Relaxed structures: P6/mmm LaZn5(10-10) on R-3m NaErS2(10-14)

6 cells of LaZn5(10-10) on 4 of NaErS2(10-14), with [0001] along [20-2-1]; the film is strained by −3.5% and −4.9% in the plane and +4.5% along its normal. The learned potential PET-MAD placed the film on the substrate, for up to three pairs of terminations. DFT then relaxed up to 6 Å on each side of the interface, with the rest of the substrate held and the rest of the film rigid, and the same atoms of each slab alone.

The interface (28 Er, 18 La, 28 Na, 56 S and 90 Zn atoms), relaxed in r2SCAN+rVV10:
220
Lattice="0 7.9543 0 -15.6559 0 0 0 0 46.08" pbc="T T F"
S -13.696 6.401 6.679
S -9.782 6.401 6.679
S -5.868 6.401 6.679
S -1.954 6.401 6.679
Na -15.653 4.329 6.805
Na -11.739 4.329 6.805
Na -7.825 4.329 6.805
Na -3.911 4.329 6.805
S -13.698 2.152 6.885
S -9.784 2.152 6.885
S -5.87 2.152 6.885
S -1.956 2.152 6.885
Er -11.741 0.222 6.973
Er -7.827 0.222 6.973
Er -3.913 0.222 6.973
Er 0.001 0.222 6.973
S -11.742 0.381 9.618
S -7.828 0.381 9.618
S -3.914 0.381 9.618
S 0 0.381 9.618
Er -13.699 2.307 9.618
Er -9.785 2.307 9.618
Er -5.871 2.307 9.618
Er -1.957 2.307 9.618
Na -13.7 6.241 9.611
Na -9.786 6.241 9.611
Na -5.872 6.241 9.611
Na -1.958 6.241 9.611
S -11.743 4.182 9.711
S -7.829 4.182 9.711
S -3.915 4.182 9.711
S -0.001 4.182 9.711
S -13.699 2.354 12.386
S -9.785 2.354 12.386
S -5.871 2.354 12.386
S -1.957 2.354 12.386
Na -11.742 0.251 12.465
Na -7.828 0.251 12.465
Na -3.914 0.251 12.465
Na 0 0.251 12.465
Er -11.742 4.228 12.465
Er -7.828 4.228 12.465
Er -3.914 4.228 12.465
Er 0 4.228 12.465
S -13.699 6.102 12.544
S -9.785 6.102 12.544
S -5.871 6.102 12.544
S -1.957 6.102 12.544
S -11.742 4.28 15.175
S -7.828 4.28 15.175
S -3.914 4.28 15.175
S 0 4.28 15.175
S -11.742 0.073 15.334
S -7.828 0.073 15.334
S -3.914 0.073 15.334
S 0 0.073 15.334
Na -13.699 2.177 15.255
Na -9.785 2.177 15.255
Na -5.871 2.177 15.255
Na -1.957 2.177 15.255
Er -13.699 6.154 15.255
Er -9.785 6.154 15.255
Er -5.871 6.154 15.255
Er -1.957 6.154 15.255
Er -11.742 0.125 18.044
Er -7.828 0.125 18.044
Er -3.914 0.125 18.044
Er 0 0.125 18.044
Na -11.742 4.103 18.044
Na -7.828 4.103 18.044
Na -3.914 4.103 18.044
Na 0 4.103 18.044
S -13.699 6.206 17.965
S -9.785 6.206 17.965
S -5.871 6.206 17.965
S -1.957 6.206 17.965
S -13.699 1.999 18.123
S -9.785 1.999 18.123
S -5.871 1.999 18.123
S -1.957 1.999 18.123
S -3.914 0.187 20.693
S -11.742 0.2 20.796
S -7.827 0.191 20.759
S 0 0.192 20.77
Er -5.879 2.054 20.806
Er -1.946 2.055 20.818
S -3.914 3.94 20.773
Na -5.881 6.051 20.811
Na -1.942 6.051 20.818
Er -13.699 2.073 20.891
Er -9.787 2.071 20.88
S -7.813 3.933 20.918
Na -13.697 6.04 20.897
Na -9.791 6.042 20.884
S -11.74 3.926 21.026
S -0.017 3.93 20.952
Na -3.943 7.952 23.325
Er -3.931 4.081 23.361
S -5.756 2.123 23.536
Na -7.669 0.015 23.574
Na -0.152 0.018 23.629
S -2.094 2.122 23.557
S -13.78 2.161 23.647
S -9.676 2.158 23.638
Er -7.662 4.067 23.601
Er -0.169 4.065 23.657
S -5.759 5.921 23.744
S -2.087 5.924 23.729
Na -11.722 0.014 23.762
Er -11.722 4.061 23.766
S -13.779 5.859 23.765
S -9.68 5.868 23.755
La -3.754 1.983 26.398
La -3.768 6.03 26.391
La -14.134 2.027 26.578
La -9.151 2.026 26.562
Zn -6.582 3.997 26.578
Zn -1.017 3.995 26.634
La -14.147 6.01 26.61
La -9.133 6.012 26.587
Zn -6.468 0.047 26.739
Zn -1.096 0.048 26.777
Zn -11.651 3.996 26.763
Zn -11.644 0.05 26.887
Zn -6.407 2.035 28.258
Zn -1.178 2.034 28.311
Zn -6.408 5.995 28.255
Zn -1.185 5.996 28.294
Zn -11.631 5.995 28.439
Zn -11.633 2.036 28.464
Zn -5.084 4.018 28.894
Zn -2.505 4.017 28.929
Zn -7.715 0.038 29.125
Zn -5.098 0.036 29.06
Zn -2.501 0.036 29.067
Zn -15.548 4.018 29.136
Zn -12.946 4.017 29.117
Zn -10.305 4.017 29.09
Zn -7.698 4.017 29.122
Zn -15.536 0.036 29.157
Zn -12.937 0.038 29.196
Zn -10.315 0.038 29.182
Zn -3.799 2.051 29.695
Zn -3.799 5.981 29.695
Zn -9.016 2.038 29.837
Zn -9.015 5.995 29.842
Zn -14.239 2.038 29.861
Zn -14.236 5.995 29.868
Zn -14.258 0.042 31.532
Zn -8.99 0.042 31.52
Zn -3.802 0.04 31.459
La -6.386 2.033 31.503
La -1.214 2.031 31.527
Zn -14.278 4.015 31.532
Zn -8.969 4.015 31.522
Zn -3.8 4.016 31.466
La -6.387 6 31.507
La -1.214 6 31.525
La -11.622 2.033 31.596
La -11.621 5.998 31.586
Zn -14.235 2.03 33.192
Zn -9.017 2.03 33.192
Zn -3.798 2.03 33.192
Zn -14.235 6.007 33.192
Zn -9.017 6.007 33.192
Zn -3.798 6.007 33.192
Zn -15.539 0.039 33.975
Zn -12.93 0.041 33.976
Zn -10.32 0.039 33.975
Zn -7.711 0.041 33.976
Zn -5.101 0.039 33.975
Zn -2.492 0.041 33.976
Zn -15.539 4.016 33.975
Zn -12.93 4.018 33.976
Zn -10.32 4.016 33.975
Zn -7.711 4.018 33.976
Zn -5.101 4.016 33.975
Zn -2.492 4.018 33.976
Zn -11.626 2.029 34.719
Zn -6.407 2.029 34.719
Zn -1.189 2.029 34.719
Zn -11.626 6.006 34.719
Zn -6.407 6.006 34.719
Zn -1.189 6.006 34.719
La -14.235 2.026 36.328
La -9.016 2.026 36.328
La -3.797 2.026 36.328
La -14.235 6.003 36.328
La -9.016 6.003 36.328
La -3.797 6.003 36.328
Zn -11.631 0.037 36.399
Zn -6.412 0.037 36.399
Zn -1.193 0.037 36.399
Zn -11.631 4.014 36.399
Zn -6.412 4.014 36.399
Zn -1.193 4.014 36.399
Zn -11.63 2.02 38.288
Zn -6.412 2.02 38.288
Zn -1.193 2.02 38.288
Zn -11.63 5.997 38.288
Zn -6.412 5.997 38.288
Zn -1.193 5.997 38.288
Zn -15.497 0.031 38.676
Zn -12.985 0.031 38.673
Zn -10.278 0.031 38.676
Zn -7.767 0.031 38.673
Zn -5.059 0.031 38.676
Zn -2.548 0.031 38.673
Zn -15.497 4.009 38.676
Zn -12.985 4.008 38.673
Zn -10.278 4.009 38.676
Zn -7.767 4.008 38.673
Zn -5.059 4.009 38.676
Zn -2.548 4.008 38.673
Zn -14.242 2.019 39.46
Zn -9.023 2.019 39.46
Zn -3.804 2.019 39.46
Zn -14.242 5.996 39.46
Zn -9.023 5.996 39.46
Zn -3.804 5.996 39.46

The strained slab of P6/mmm LaZn5(10-10) alone (18 La and 90 Zn atoms), relaxed in r2SCAN+rVV10:
108
Lattice="0 7.9543 0 -15.6559 0 0 0 0 25.92" pbc="T T F"
La -14.233 2.048 6.542
La -9.013 2.048 6.54
La -3.796 2.048 6.542
La -14.233 6.025 6.54
La -9.014 6.025 6.541
La -3.795 6.025 6.541
Zn -11.626 0.06 6.611
Zn -6.406 0.059 6.61
Zn -1.187 0.06 6.611
Zn -11.623 4.037 6.611
Zn -6.407 4.037 6.61
Zn -1.187 4.037 6.611
Zn -11.622 2.048 8.241
Zn -6.405 2.048 8.241
Zn -1.186 2.048 8.242
Zn -11.623 6.026 8.241
Zn -6.404 6.026 8.242
Zn -1.185 6.025 8.241
Zn -15.53 0.06 8.997
Zn -12.933 0.06 9.001
Zn -10.311 0.059 8.996
Zn -7.715 0.06 8.997
Zn -5.093 0.06 8.996
Zn -2.496 0.059 8.998
Zn -15.53 4.037 8.997
Zn -12.934 4.037 8.997
Zn -10.313 4.037 8.999
Zn -7.715 4.037 8.998
Zn -5.093 4.037 8.995
Zn -2.496 4.037 8.999
Zn -14.231 2.049 9.729
Zn -9.013 2.048 9.727
Zn -3.794 2.048 9.728
Zn -14.231 6.025 9.727
Zn -9.012 6.026 9.728
Zn -3.795 6.025 9.728
Zn -14.23 0.061 11.407
Zn -9.011 0.061 11.407
Zn -3.793 0.061 11.407
La -11.621 2.049 11.431
La -6.403 2.049 11.43
La -1.184 2.049 11.431
Zn -14.231 4.038 11.407
Zn -9.011 4.038 11.407
Zn -3.793 4.038 11.407
La -11.621 6.026 11.431
La -6.402 6.026 11.431
La -1.184 6.026 11.43
Zn -14.229 2.051 13.075
Zn -9.01 2.051 13.075
Zn -3.792 2.051 13.075
Zn -14.229 6.029 13.075
Zn -9.01 6.029 13.075
Zn -3.792 6.029 13.075
Zn -15.532 0.06 13.858
Zn -12.923 0.062 13.858
Zn -10.314 0.06 13.858
Zn -7.705 0.062 13.858
Zn -5.095 0.06 13.858
Zn -2.486 0.062 13.858
Zn -15.532 4.038 13.858
Zn -12.923 4.04 13.858
Zn -10.314 4.038 13.858
Zn -7.705 4.04 13.858
Zn -5.095 4.038 13.858
Zn -2.486 4.04 13.858
Zn -11.62 2.051 14.602
Zn -6.401 2.051 14.602
Zn -1.183 2.051 14.602
Zn -11.62 6.028 14.602
Zn -6.401 6.028 14.602
Zn -1.183 6.028 14.602
La -14.228 2.048 16.211
La -9.01 2.048 16.211
La -3.791 2.048 16.211
La -14.228 6.025 16.211
La -9.01 6.025 16.211
La -3.791 6.025 16.211
Zn -11.624 0.059 16.282
Zn -6.406 0.059 16.282
Zn -1.187 0.059 16.282
Zn -11.624 4.036 16.282
Zn -6.406 4.036 16.282
Zn -1.187 4.036 16.282
Zn -11.624 2.042 18.17
Zn -6.405 2.042 18.17
Zn -1.187 2.042 18.17
Zn -11.624 6.019 18.17
Zn -6.405 6.019 18.17
Zn -1.187 6.019 18.17
Zn -15.49 0.053 18.559
Zn -12.979 0.053 18.556
Zn -10.272 0.053 18.559
Zn -7.76 0.053 18.556
Zn -5.053 0.053 18.559
Zn -2.542 0.053 18.556
Zn -15.49 4.03 18.559
Zn -12.979 4.03 18.556
Zn -10.272 4.03 18.559
Zn -7.76 4.03 18.556
Zn -5.053 4.03 18.559
Zn -2.542 4.03 18.556
Zn -14.235 2.041 19.343
Zn -9.017 2.041 19.343
Zn -3.798 2.041 19.343
Zn -14.235 6.018 19.343
Zn -9.017 6.018 19.343
Zn -3.798 6.018 19.343

The interface (28 Er, 18 La, 28 Na, 56 S and 90 Zn atoms), relaxed in r2SCAN+rVV10:
220
Lattice="0 7.9543 0 -15.6559 0 0 0 0 46.08" pbc="T T F"
S -13.696 6.401 6.966
S -9.782 6.401 6.966
S -5.868 6.401 6.966
S -1.954 6.401 6.966
Na -15.653 4.329 7.093
Na -11.739 4.329 7.093
Na -7.825 4.329 7.093
Na -3.911 4.329 7.093
S -13.698 2.152 7.173
S -9.784 2.152 7.173
S -5.87 2.152 7.173
S -1.956 2.152 7.173
Er -11.741 0.222 7.26
Er -7.827 0.222 7.26
Er -3.913 0.222 7.26
Er 0.001 0.222 7.26
S -11.742 0.381 9.905
S -7.828 0.381 9.905
S -3.914 0.381 9.905
S 0 0.381 9.905
Er -13.699 2.307 9.906
Er -9.785 2.307 9.906
Er -5.871 2.307 9.906
Er -1.957 2.307 9.906
Na -13.7 6.241 9.898
Na -9.786 6.241 9.898
Na -5.872 6.241 9.898
Na -1.958 6.241 9.898
S -11.743 4.182 9.998
S -7.829 4.182 9.998
S -3.915 4.182 9.998
S -0.001 4.182 9.998
S -13.699 2.354 12.673
S -9.785 2.354 12.673
S -5.871 2.354 12.673
S -1.957 2.354 12.673
Na -11.742 0.251 12.752
Na -7.828 0.251 12.752
Na -3.914 0.251 12.752
Na 0 0.251 12.752
Er -11.742 4.228 12.752
Er -7.828 4.228 12.752
Er -3.914 4.228 12.752
Er 0 4.228 12.752
S -13.699 6.102 12.832
S -9.785 6.102 12.832
S -5.871 6.102 12.832
S -1.957 6.102 12.832
Na -13.699 2.177 15.542
Na -9.785 2.177 15.542
Na -5.871 2.177 15.542
Na -1.957 2.177 15.542
S -11.742 4.28 15.463
S -7.828 4.28 15.463
S -3.914 4.28 15.463
S 0 4.28 15.463
Er -13.699 6.154 15.542
Er -9.785 6.154 15.542
Er -5.871 6.154 15.542
Er -1.957 6.154 15.542
S -11.742 0.073 15.621
S -7.828 0.073 15.621
S -3.914 0.073 15.621
S 0 0.073 15.621
Er -11.742 0.125 18.331
Er -7.828 0.125 18.331
Er -3.914 0.125 18.331
Er 0 0.125 18.331
Na -11.742 4.103 18.331
Na -7.828 4.103 18.331
Na -3.914 4.103 18.331
Na 0 4.103 18.331
S -13.699 6.206 18.252
S -9.785 6.206 18.252
S -5.871 6.206 18.252
S -1.957 6.206 18.252
S -13.699 1.999 18.41
S -9.785 1.999 18.41
S -5.871 1.999 18.41
S -1.957 1.999 18.41
S -11.737 0.182 21.011
S -0.005 0.182 21.011
Na -13.698 6.02 20.992
S -7.827 0.188 21.066
S -3.914 0.188 21.066
Er -13.698 2.064 21.054
Er -9.783 2.056 21.135
Er -1.958 2.056 21.135
Na -9.781 6.026 21.135
Na -5.871 6.025 21.145
Na -1.961 6.027 21.136
Er -5.871 2.066 21.159
S -11.73 3.921 21.177
S -0.012 3.921 21.177
S -7.838 3.913 21.369
S -3.903 3.913 21.369
S -13.698 2.069 23.688
S -13.698 5.88 23.691
Na -15.597 7.915 23.801
Na -11.799 7.916 23.801
S -9.884 2.091 23.888
S -5.871 2.093 23.881
S -1.855 2.09 23.888
Er -15.581 4.017 23.875
Er -11.816 4.016 23.875
S -9.876 5.841 24.003
S -5.869 5.824 23.955
S -1.865 5.841 24.006
Er -7.877 3.996 24.15
Er -3.863 3.995 24.149
Na -7.9 7.917 24.1
Na -3.84 7.917 24.097
Zn -13.694 2.001 26.147
Zn -13.696 5.964 26.099
Zn -10.954 1.988 26.182
Zn -5.868 1.988 26.25
Zn -0.777 1.988 26.183
Zn -10.886 5.97 26.206
Zn -0.853 5.97 26.209
Zn -5.867 5.963 26.285
Zn -8.451 1.981 27.04
Zn -3.284 1.981 27.026
Zn -15.008 3.99 27.114
Zn -12.382 3.99 27.114
Zn -14.967 7.948 27.161
Zn -12.422 7.948 27.161
Zn -9.858 0.021 27.3
Zn -7.105 0.009 27.322
Zn -4.628 0.009 27.32
Zn -1.876 0.023 27.299
Zn -9.836 3.959 27.312
Zn -7.125 3.972 27.262
Zn -4.607 3.972 27.26
Zn -1.898 3.957 27.312
Zn -8.465 5.976 27.381
Zn -3.266 5.976 27.42
Zn -13.694 0.013 29.439
La -11.112 1.988 29.441
La -0.618 1.988 29.442
Zn -13.694 3.965 29.376
La -11.132 5.967 29.41
La -0.597 5.967 29.41
Zn -8.487 0 29.484
Zn -3.247 0 29.484
La -5.868 2.003 29.515
Zn -8.47 3.977 29.478
Zn -3.264 3.977 29.479
La -5.868 5.954 29.501
Zn -13.694 1.996 31.122
Zn -8.499 1.987 31.139
Zn -3.234 1.987 31.137
Zn -13.694 5.96 31.117
Zn -8.508 5.966 31.137
Zn -3.226 5.966 31.137
Zn -15 -0.001 31.912
Zn -12.391 0.001 31.912
Zn -9.781 -0.001 31.912
Zn -7.172 0.001 31.912
Zn -4.563 -0.001 31.912
Zn -1.954 0.001 31.912
Zn -15 3.977 31.912
Zn -12.391 3.978 31.912
Zn -9.781 3.977 31.912
Zn -7.172 3.978 31.912
Zn -4.563 3.977 31.912
Zn -1.954 3.978 31.912
Zn -11.089 1.99 32.694
Zn -5.87 1.99 32.694
Zn -0.652 1.99 32.694
Zn -11.089 5.968 32.694
Zn -5.87 5.968 32.694
Zn -0.652 5.968 32.694
Zn -11.086 0 34.326
Zn -5.868 0 34.326
Zn -0.649 0 34.326
La -13.697 1.989 34.306
La -8.479 1.989 34.306
La -3.26 1.989 34.306
Zn -11.086 3.977 34.326
Zn -5.868 3.977 34.326
Zn -0.649 3.977 34.326
La -13.697 5.966 34.306
La -8.479 5.966 34.306
La -3.26 5.966 34.306
Zn -11.088 1.987 35.969
Zn -5.87 1.987 35.969
Zn -0.651 1.987 35.969
Zn -11.088 5.964 35.969
Zn -5.87 5.964 35.969
Zn -0.651 5.964 35.969
Zn -15.022 3.975 36.726
Zn -12.379 3.975 36.715
Zn -9.803 3.975 36.726
Zn -7.16 3.975 36.715
Zn -4.585 3.975 36.726
Zn -1.942 3.975 36.715
Zn -15.022 7.952 36.726
Zn -12.379 7.953 36.715
Zn -9.803 7.952 36.726
Zn -7.16 7.953 36.715
Zn -4.585 7.952 36.726
Zn -1.942 7.953 36.715
Zn -13.698 1.985 37.482
Zn -8.479 1.985 37.482
Zn -3.26 1.985 37.482
Zn -13.698 5.962 37.482
Zn -8.479 5.962 37.482
Zn -3.26 5.962 37.482
Zn -13.705 3.974 39.05
Zn -8.487 3.974 39.05
Zn -3.268 3.974 39.05
Zn -13.705 7.951 39.05
Zn -8.487 7.951 39.05
Zn -3.268 7.951 39.05
La -11.088 1.987 39.175
La -5.87 1.987 39.175
La -0.651 1.987 39.175
La -11.088 5.964 39.175
La -5.87 5.964 39.175
La -0.651 5.964 39.175

The strained slab of P6/mmm LaZn5(10-10) alone (18 La and 90 Zn atoms), relaxed in r2SCAN+rVV10:
108
Lattice="0 7.9543 0 -15.6559 0 0 0 0 25.92" pbc="T T F"
Zn -11.08 2.003 6.507
Zn -5.858 2.004 6.508
Zn -0.645 2.004 6.507
Zn -11.079 5.981 6.514
Zn -5.857 5.981 6.523
Zn -0.647 5.981 6.52
Zn -13.69 2.004 6.686
Zn -8.47 2.004 6.692
Zn -3.25 2.004 6.682
Zn -13.691 5.981 6.71
Zn -8.468 5.981 6.724
Zn -3.252 5.981 6.681
Zn -14.994 0.018 7.384
Zn -12.386 0.018 7.383
Zn -9.775 0.019 7.385
Zn -7.164 0.019 7.389
Zn -4.55 0.016 7.387
Zn -1.952 0.015 7.386
Zn -14.993 3.99 7.384
Zn -12.386 3.989 7.382
Zn -9.775 3.989 7.385
Zn -7.164 3.989 7.388
Zn -4.55 3.992 7.386
Zn -1.952 3.993 7.385
Zn -13.688 0.015 9.648
Zn -8.47 0.016 9.649
La -11.079 2.005 9.645
La -5.859 2.005 9.648
La -0.643 2.005 9.646
Zn -13.688 3.994 9.648
Zn -8.47 3.993 9.649
La -11.078 5.982 9.641
La -5.862 5.982 9.647
La -0.639 5.982 9.646
Zn -3.251 0.019 9.651
Zn -3.251 3.99 9.651
Zn -13.688 2.005 11.29
Zn -8.471 2.005 11.291
Zn -3.25 2.005 11.294
Zn -13.688 5.982 11.291
Zn -8.471 5.982 11.291
Zn -3.25 5.982 11.285
Zn -14.993 0.015 12.085
Zn -12.384 0.017 12.085
Zn -9.775 0.015 12.085
Zn -7.165 0.017 12.085
Zn -4.556 0.015 12.085
Zn -1.947 0.017 12.085
Zn -14.993 3.993 12.085
Zn -12.384 3.994 12.085
Zn -9.775 3.993 12.085
Zn -7.165 3.994 12.085
Zn -4.556 3.993 12.085
Zn -1.947 3.994 12.085
Zn -11.082 2.006 12.866
Zn -5.863 2.006 12.866
Zn -0.645 2.006 12.866
Zn -11.082 5.984 12.866
Zn -5.863 5.984 12.866
Zn -0.645 5.984 12.866
Zn -11.08 0.016 14.498
Zn -5.861 0.016 14.498
Zn -0.642 0.016 14.498
La -13.69 2.005 14.479
La -8.472 2.005 14.479
La -3.253 2.005 14.479
Zn -11.08 3.993 14.498
Zn -5.861 3.993 14.498
Zn -0.642 3.993 14.498
La -13.69 5.982 14.479
La -8.472 5.982 14.479
La -3.253 5.982 14.479
Zn -11.082 2.003 16.142
Zn -5.863 2.003 16.142
Zn -0.644 2.003 16.142
Zn -11.082 5.98 16.142
Zn -5.863 5.98 16.142
Zn -0.644 5.98 16.142
Zn -15.015 0.014 16.899
Zn -12.372 0.014 16.887
Zn -9.796 0.014 16.899
Zn -7.154 0.014 16.887
Zn -4.578 0.014 16.899
Zn -1.935 0.014 16.887
Zn -15.015 3.991 16.899
Zn -12.372 3.991 16.887
Zn -9.796 3.991 16.899
Zn -7.154 3.991 16.887
Zn -4.578 3.991 16.899
Zn -1.935 3.991 16.887
Zn -13.691 2.001 17.654
Zn -8.472 2.001 17.654
Zn -3.253 2.001 17.654
Zn -13.691 5.978 17.654
Zn -8.472 5.978 17.654
Zn -3.253 5.978 17.654
Zn -13.698 0.013 19.222
Zn -8.48 0.013 19.222
Zn -3.261 0.013 19.222
Zn -13.698 3.99 19.222
Zn -8.48 3.99 19.222
Zn -3.261 3.99 19.222
La -11.082 2.003 19.348
La -5.863 2.003 19.348
La -0.644 2.003 19.348
La -11.082 5.98 19.348
La -5.863 5.98 19.348
La -0.644 5.98 19.348

The interface (28 Er, 18 La, 28 Na, 56 S and 90 Zn atoms), relaxed in r2SCAN+rVV10:
220
Lattice="0 7.9543 0 -15.6559 0 0 0 0 46.08" pbc="T T F"
S -13.696 6.401 6.854
S -9.782 6.401 6.854
S -5.868 6.401 6.854
S -1.954 6.401 6.854
Na -15.653 4.329 6.981
Na -11.739 4.329 6.981
Na -7.825 4.329 6.981
Na -3.911 4.329 6.981
Er -11.741 0.222 7.148
Er -7.827 0.222 7.148
Er -3.913 0.222 7.148
Er 0.001 0.222 7.148
S -13.698 2.152 7.061
S -9.784 2.152 7.061
S -5.87 2.152 7.061
S -1.956 2.152 7.061
S -11.742 0.381 9.793
S -7.828 0.381 9.793
S -3.914 0.381 9.793
S 0 0.381 9.793
Er -13.699 2.307 9.794
Er -9.785 2.307 9.794
Er -5.871 2.307 9.794
Er -1.957 2.307 9.794
Na -13.7 6.241 9.786
Na -9.786 6.241 9.786
Na -5.872 6.241 9.786
Na -1.958 6.241 9.786
S -11.743 4.182 9.886
S -7.829 4.182 9.886
S -3.915 4.182 9.886
S -0.001 4.182 9.886
Na -11.742 0.251 12.64
Na -7.828 0.251 12.64
Na -3.914 0.251 12.64
Na 0 0.251 12.64
S -13.699 2.354 12.561
S -9.785 2.354 12.561
S -5.871 2.354 12.561
S -1.957 2.354 12.561
Er -11.742 4.228 12.64
Er -7.828 4.228 12.64
Er -3.914 4.228 12.64
Er 0 4.228 12.64
S -13.699 6.102 12.72
S -9.785 6.102 12.72
S -5.871 6.102 12.72
S -1.957 6.102 12.72
Na -13.699 2.177 15.43
Na -9.785 2.177 15.43
Na -5.871 2.177 15.43
Na -1.957 2.177 15.43
S -11.742 4.28 15.351
S -7.828 4.28 15.351
S -3.914 4.28 15.351
S 0 4.28 15.351
Er -13.699 6.154 15.43
Er -9.785 6.154 15.43
Er -5.871 6.154 15.43
Er -1.957 6.154 15.43
S -11.742 0.073 15.509
S -7.828 0.073 15.509
S -3.914 0.073 15.509
S 0 0.073 15.509
S -13.699 6.206 18.14
S -9.785 6.206 18.14
S -5.871 6.206 18.14
S -1.957 6.206 18.14
Er -11.742 0.125 18.219
Er -7.828 0.125 18.219
Er -3.914 0.125 18.219
Er 0 0.125 18.219
Na -11.742 4.103 18.219
Na -7.828 4.103 18.219
Na -3.914 4.103 18.219
Na 0 4.103 18.219
S -13.699 1.999 18.298
S -9.785 1.999 18.298
S -5.871 1.999 18.298
S -1.957 1.999 18.298
S -15.652 0.181 20.934
S -11.756 0.179 20.933
S -7.841 0.18 20.911
S -3.913 0.182 20.907
Er -5.877 2.069 20.938
Na -5.879 6.022 20.86
Er -9.791 2.054 21.03
Er -1.961 2.057 21.023
Na -9.785 6.023 21.043
Na -1.966 6.027 21.027
Er -13.707 2.09 21.061
S -7.859 3.918 21.127
S -3.9 3.923 21.109
Na -13.705 6 21.073
S -11.734 3.929 21.2
S -0.018 3.932 21.197
S -5.886 5.838 23.52
S -5.867 2.053 23.552
Na -15.604 7.889 23.673
Na -11.813 7.893 23.651
S -9.71 2.038 23.81
S -2.067 2.048 23.782
S -13.717 2.076 23.806
Er -3.977 3.989 23.824
Na -7.79 7.907 23.778
Na -3.977 7.903 23.768
Er -7.782 3.971 23.851
Er -11.743 3.947 23.959
Er -0.028 3.961 23.964
S -9.71 5.839 24.014
S -2.061 5.853 23.952
S -13.699 5.794 24.059
Zn -5.965 1.961 25.848
Zn -5.935 6.031 25.805
Zn -11.108 1.819 25.868
Zn -0.776 1.835 25.863
Zn -11.144 6.103 25.905
Zn -0.758 6.099 25.917
La -13.771 1.944 27.124
Zn -11.277 3.945 27.218
Zn -0.618 3.946 27.215
Zn -5.959 3.991 27.161
La -13.771 5.945 27.174
Zn -5.953 7.944 27.305
Zn -0.711 0.002 27.438
La -8.575 1.976 27.415
La -3.324 1.978 27.433
La -8.6 5.93 27.362
La -3.306 5.925 27.4
Zn -11.188 7.95 27.447
Zn -11.232 1.986 29.003
Zn -5.953 1.989 29.011
Zn -0.661 1.988 28.999
Zn -11.206 5.942 29.021
Zn -5.958 5.938 28.996
Zn -0.687 5.942 29.012
Zn -15.056 3.965 29.637
Zn -12.498 3.964 29.64
Zn -9.858 3.956 29.713
Zn -7.279 3.964 29.7
Zn -4.625 3.966 29.715
Zn -2.04 3.956 29.729
Zn -15.063 7.939 29.737
Zn -12.494 7.939 29.742
Zn -7.28 7.936 29.692
Zn -4.623 7.934 29.702
Zn -9.855 7.943 29.767
Zn -2.043 7.944 29.773
Zn -13.779 1.995 30.5
Zn -13.779 5.931 30.509
Zn -8.549 1.979 30.567
Zn -3.354 1.977 30.574
Zn -8.553 5.945 30.553
Zn -3.347 5.946 30.565
La -11.169 1.971 32.197
La -5.951 1.971 32.197
La -0.732 1.971 32.197
Zn -13.778 3.962 32.198
Zn -8.56 3.962 32.198
Zn -3.341 3.962 32.198
La -11.169 5.948 32.197
La -5.951 5.948 32.197
La -0.732 5.948 32.197
Zn -13.778 7.939 32.198
Zn -8.56 7.939 32.198
Zn -3.341 7.939 32.198
Zn -13.778 1.974 33.862
Zn -8.56 1.974 33.862
Zn -3.341 1.974 33.862
Zn -13.778 5.951 33.862
Zn -8.56 5.951 33.862
Zn -3.341 5.951 33.862
Zn -15.078 3.962 34.611
Zn -12.48 3.961 34.607
Zn -9.86 3.962 34.611
Zn -7.261 3.961 34.607
Zn -4.641 3.962 34.611
Zn -2.043 3.961 34.607
Zn -15.078 7.939 34.611
Zn -12.48 7.938 34.607
Zn -9.86 7.939 34.611
Zn -7.261 7.938 34.607
Zn -4.641 7.939 34.611
Zn -2.043 7.938 34.607
Zn -11.174 1.974 35.366
Zn -5.955 1.974 35.366
Zn -0.736 1.974 35.366
Zn -11.174 5.951 35.366
Zn -5.955 5.951 35.366
Zn -0.736 5.951 35.366
Zn -11.176 3.961 36.959
Zn -5.958 3.961 36.959
Zn -0.739 3.961 36.959
Zn -11.176 7.938 36.959
Zn -5.958 7.938 36.959
Zn -0.739 7.938 36.959
La -13.782 1.972 37.068
La -8.563 1.972 37.068
La -3.344 1.972 37.068
La -13.782 5.949 37.068
La -8.563 5.949 37.068
La -3.344 5.949 37.068
Zn -11.175 1.97 38.82
Zn -5.956 1.97 38.82
Zn -0.738 1.97 38.82
Zn -11.175 5.947 38.82
Zn -5.956 5.947 38.82
Zn -0.738 5.947 38.82
Zn -15.018 3.957 39.261
Zn -12.555 3.958 39.262
Zn -9.799 3.957 39.261
Zn -7.337 3.958 39.262
Zn -4.58 3.957 39.261
Zn -2.118 3.958 39.262
Zn -15.018 7.934 39.261
Zn -12.555 7.935 39.262
Zn -9.799 7.934 39.261
Zn -7.337 7.935 39.262
Zn -4.58 7.934 39.261
Zn -2.118 7.935 39.262
